Relaxed structures: 6H SiC(10-10) on Fm-3m PbS(100)

2 cells of SiC(10-10) on 5 of PbS(100), with [1-210] along [001]; the film is strained by −1.5% and −3.3% in the plane and +1.0% along its normal. The learned potential PET-MAD placed the film on the substrate, for up to three pairs of terminations. DFT then relaxed up to 6 Å on each side of the interface, with the rest of the substrate held and the rest of the film rigid, and the same atoms of each slab alone.

The strained slab of 6H SiC(10-10) alone (84 C and 84 Si atoms), relaxed in r2SCAN+rVV10:
168
Lattice="4.2033 4.2033 0 -12.6099 8.4066 0 0 0 33.6" pbc="T T F"
Si -3.41 5.141 7.146
Si -1.308 7.243 7.146
C -5.161 4.792 7.804
C -3.06 6.893 7.804
Si -6.455 6.088 8.067
Si -4.354 8.189 8.067
C -9.26 8.889 8.534
C -7.158 10.991 8.534
C -8.131 5.662 8.632
C -6.029 7.763 8.632
C -0.573 2.305 8.675
Si -1.833 3.566 8.719
C 1.529 4.407 8.675
Si 0.268 5.668 8.719
Si -9.555 7.084 8.813
Si -7.454 9.185 8.813
Si 1.026 2.808 9.338
Si 3.128 4.909 9.338
C -10.154 9.784 9.502
C -8.052 11.886 9.503
C -3.374 3.005 9.583
Si -4.686 4.317 9.621
C -1.272 5.107 9.583
Si -2.584 6.419 9.621
Si -7.519 5.049 10.546
C -4.095 5.828 10.505
Si -5.418 7.151 10.546
C -1.993 7.929 10.505
Si -10.959 8.488 10.586
Si -8.858 10.589 10.586
C -9.658 7.187 10.672
C -7.556 9.288 10.672
C -1.534 1.165 11.288
Si -2.861 2.492 11.339
C 0.567 3.267 11.288
Si -0.76 4.594 11.339
C -6.862 6.493 11.464
Si -8.177 7.808 11.494
C -4.76 8.595 11.464
Si -6.076 9.909 11.494
Si -0.103 1.836 12.251
Si 1.998 3.938 12.251
C -2.282 4.015 12.269
Si -3.607 5.34 12.3
C -0.18 6.117 12.269
Si -1.505 7.442 12.3
C -11.409 8.939 12.324
C -9.307 11.041 12.324
C -5.097 4.729 13.231
Si -6.411 6.043 13.241
C -2.995 6.83 13.231
Si -4.31 8.145 13.241
C -8.602 8.232 13.228
Si -9.916 9.548 13.22
C -6.501 10.334 13.228
Si -7.814 11.649 13.22
C -0.54 2.272 14.061
Si -1.858 3.591 14.075
C 1.561 4.373 14.061
Si 0.243 5.692 14.075
Si -9.214 6.744 14.147
Si -7.112 8.845 14.147
C -7.896 5.425 14.161
C -5.795 7.527 14.161
Si -1.157 0.788 14.981
Si 0.945 2.89 14.981
C -3.348 2.978 14.993
Si -4.662 4.293 15.002
C -1.246 5.08 14.993
Si -2.56 6.395 15.002
C -10.351 9.982 14.991
C -8.249 12.084 14.991
Si -7.462 4.992 15.931
C -4.046 5.779 15.92
Si -5.36 7.094 15.931
C -9.653 7.181 15.918
C -1.945 7.881 15.92
Si -10.966 8.497 15.909
C -7.551 9.283 15.918
Si -8.865 10.599 15.909
C -1.591 1.221 16.751
Si -2.909 2.54 16.764
C 0.51 3.323 16.751
Si -0.807 4.641 16.764
Si -8.163 7.794 16.836
Si -6.061 9.896 16.836
C -6.845 6.476 16.85
C -4.744 8.578 16.85
Si -0.106 1.839 17.67
Si 1.995 3.941 17.67
C -2.297 4.029 17.683
Si -3.611 5.344 17.692
C -0.195 6.131 17.683
Si -1.509 7.446 17.692
C -11.402 8.931 17.681
C -9.3 11.033 17.681
C -5.097 4.729 18.61
Si -6.411 6.043 18.62
C -2.995 6.83 18.61
Si -4.31 8.145 18.62
C -8.602 8.232 18.608
Si -9.916 9.548 18.599
C -6.501 10.334 18.608
Si -7.814 11.649 18.599
C -0.54 2.272 19.441
C 1.561 4.373 19.441
Si -1.858 3.591 19.454
C -7.896 5.425 19.54
Si 0.243 5.692 19.454
Si -9.214 6.744 19.526
C -5.795 7.527 19.54
Si -7.112 8.845 19.526
Si -1.157 0.788 20.36
Si 0.945 2.89 20.36
C -3.348 2.978 20.373
Si -4.662 4.293 20.382
C -1.246 5.08 20.373
Si -2.56 6.395 20.382
C -10.351 9.982 20.371
C -8.249 12.084 20.371
C -4.056 5.79 21.283
C -9.639 7.17 21.33
C -1.955 7.891 21.283
Si -10.957 8.488 21.285
C -7.537 9.271 21.33
Si -8.855 10.589 21.285
Si -7.467 4.998 21.357
Si -5.365 7.1 21.357
C -1.607 1.24 22.145
Si -2.925 2.555 22.101
C 0.494 3.342 22.145
Si -0.823 4.656 22.101
C -6.794 6.427 22.314
Si -8.115 7.748 22.251
C -4.692 8.528 22.314
Si -6.013 9.85 22.251
C -2.301 4.033 22.936
C -0.199 6.134 22.936
Si -0.156 1.892 23.037
Si 1.946 3.993 23.037
Si -3.6 5.334 23.014
Si -1.498 7.436 23.014
C -11.448 8.981 23.085
C -9.346 11.083 23.085
Si -9.939 9.575 23.946
Si -7.837 11.676 23.946
C -8.637 8.269 24.008
C -6.536 10.371 24.008
C -4.911 4.545 24.131
C -2.81 6.646 24.131
Si -6.343 5.977 24.285
Si -4.241 8.079 24.285
Si -2.223 3.956 24.79
Si -0.121 6.057 24.79
C -7.94 5.473 24.927
Si -9.204 6.734 24.892
C -5.839 7.574 24.927
Si -7.103 8.836 24.892
C -0.766 2.5 25.029
C -4.031 3.662 25.043
C 1.335 4.601 25.029
C -1.929 5.763 25.043
Si -1.191 0.822 25.548
Si 0.91 2.924 25.548
C -10.422 10.058 25.798
C -8.32 12.159 25.798
Si -10.751 8.284 26.353
Si -8.649 10.385 26.353
